Relaxed crystal structures

LaSiTe3 (R-3), relaxed in r2SCAN:
{"group": "R-3", "cell": {"a": 7.628, "c": 22.582}, "sites": [["La", "6c", 0, 0, 0.3241], ["Si", "6c", 0, 0, 0.0512], ["Te", "18f", 0.3013, -0.0252, 0.0862]]}

La2SiON2Cl2 (I-4), relaxed in r2SCAN:
{"group": "I-4", "cell": {"a": 11.299, "c": 9.374}, "sites": [["La", "8g", 0.2494, 0.0896, 0.2458], ["La", "8g", 0.2515, 0.0789, 0.7477], ["Si", "8g", 0.0962, 0.1838, 0.0054], ["N", "8g", 0.177, 0.055, -0.0004], ["N", "8g", 0.1351, 0.2521, 0.1615], ["O", "8g", 0.131, 0.249, 0.8496], ["Cl", "8g", 0.4158, 0.2441, 0.0092], ["Cl", "4e", 0, 0, 0.3074], ["Cl", "2c", 0, 0.5, 0.25], ["Cl", "2d", 0, 0.5, 0.75]]}

LaLuSi2Se6 (R3), relaxed in r2SCAN:
{"group": "R3", "cell": {"a": 6.889, "c": 21.179}, "sites": [["La", "3a", 0, 0, 0.33], ["Lu", "3a", 0, 0, 0.6628], ["Si", "3a", 0, 0, 0.0497], ["Si", "3a", 0, 0, 0.9425], ["Se", "9b", 0.3318, 0.0264, 0.0804], ["Se", "9b", 0.6938, 0.0258, 0.9122]]}

LaSi2N3Cl2 (R32), relaxed in r2SCAN:
{"group": "R32", "cell": {"a": 5.595, "c": 16.303}, "sites": [["La", "3a", 0, 0, 0], ["Si", "6c", 0, 0, 0.3122], ["Cl", "6c", 0, 0, 0.175], ["N", "9d", 0.4527, 0, 0]]}

La2SiO3S2 (I4/m), relaxed in r2SCAN:
{"group": "I4/m", "cell": {"a": 11.058, "c": 9.552}, "sites": [["La", "16i", 0.2489, 0.0735, 0.2848], ["Si", "8h", 0.0994, 0.1801, 0], ["O", "8h", 0.1703, 0.0495, 0], ["O", "16i", 0.131, 0.2445, 0.147], ["S", "8h", 0.3898, 0.2633, 0], ["S", "4e", 0, 0, 0.2684], ["S", "4d", 0, 0.5, 0.25]]}

LaThSiO4N (P21/c), relaxed in r2SCAN:
{"group": "P2_1/c", "cell": {"a": 9.573, "b": 7.185, "c": 7.097, "beta": 108.01}, "sites": [["La", "4e", 0.022, 0.1241, 0.2357], ["Th", "4e", 0.3703, 0.1327, 0.0823], ["Si", "4e", 0.3022, 0.5883, 0.0465], ["N", "4e", 0.1328, 0.1229, 0.9674], ["O", "4e", 0.1279, 0.6318, 0.9942], ["O", "4e", 0.3158, 0.0651, 0.3782], ["O", "4e", 0.3679, 0.0377, 0.7482], ["O", "4e", 0.4025, 0.7723, 0.0639]]}

La4Si2O8NF (P21), relaxed in r2SCAN:
{"group": "P2_1", "cell": {"a": 9.305, "b": 7.772, "c": 7.029, "beta": 108.98}, "sites": [["La", "2a", -0.002, 0.125, 0.9984], ["La", "2a", 0.9884, 0.8749, 0.5308], ["La", "2a", 0.4084, 0.1614, 0.8545], ["La", "2a", 0.6222, 0.8352, 0.6594], ["Si", "2a", 0.3008, 0.5641, 0.7869], ["Si", "2a", 0.7043, 0.4265, 0.7083], ["F", "2a", 0.1194, 0.1312, 0.7039], ["N", "2a", 0.8953, 0.8739, 0.7924], ["O", "2a", 0.1231, 0.6239, 0.7297], ["O", "2a", 0.8804, 0.3654, 0.7477], ["O", "2a", 0.2832, 0.0692, 0.1114], ["O", "2a", 0.7074, 0.9095, 0.3746], ["O", "2a", 0.3652, 0.0351, 0.5035], ["O", "2a", 0.6321, 0.9621, 0.997], ["O", "2a", 0.413, 0.7237, 0.7984], ["O", "2a", 0.5933, 0.2669, 0.7076]]}

CaLaSiPS6 (R3), relaxed in r2SCAN:
{"group": "R3", "cell": {"a": 6.659, "c": 20.337}, "sites": [["La", "3a", 0, 0, 0.337], ["Ca", "3a", 0, 0, 0.7104], ["Si", "3a", 0, 0, 0.0792], ["P", "3a", 0, 0, 0.9695], ["S", "9b", 0.2834, -0.0441, 0.1034], ["S", "9b", 0.7376, 0.0577, 0.9391]]}

LaMgSiPS6 (R3), relaxed in r2SCAN:
{"group": "R3", "cell": {"a": 6.444, "c": 20.546}, "sites": [["La", "3a", 0, 0, 0.332], ["Mg", "3a", 0, 0, 0.6904], ["Si", "3a", 0, 0, 0.0666], ["P", "3a", 0, 0, 0.9577], ["S", "9b", 0.3202, 0.0032, 0.0908], ["S", "9b", 0.7316, 0.0641, 0.928]]}

LaAlSi2S6 (R3), relaxed in r2SCAN:
{"group": "R3", "cell": {"a": 6.347, "c": 20.221}, "sites": [["La", "3a", 0, 0, 0.333], ["Al", "3a", 0, 0, 0.6621], ["Si", "3a", 0, 0, 0.0519], ["Si", "3a", 0, 0, 0.9409], ["S", "9b", 0.3519, 0.0571, 0.0786], ["S", "9b", 0.6981, 0.0488, 0.9151]]}

La2SiO4Te (Pbcm), relaxed in r2SCAN:
{"group": "Pbcm", "cell": {"a": 6.432, "b": 7.373, "c": 11.386}, "sites": [["La", "4d", 0.1105, 0.0423, 0.25], ["La", "4c", 0.6114, 0.25, 0], ["Te", "4d", 0.4014, 0.432, 0.25], ["Si", "4c", 0.1131, 0.25, 0], ["O", "8e", 0.9547, 0.2727, 0.113], ["O", "8e", 0.2649, 0.0814, 0.0358]]}
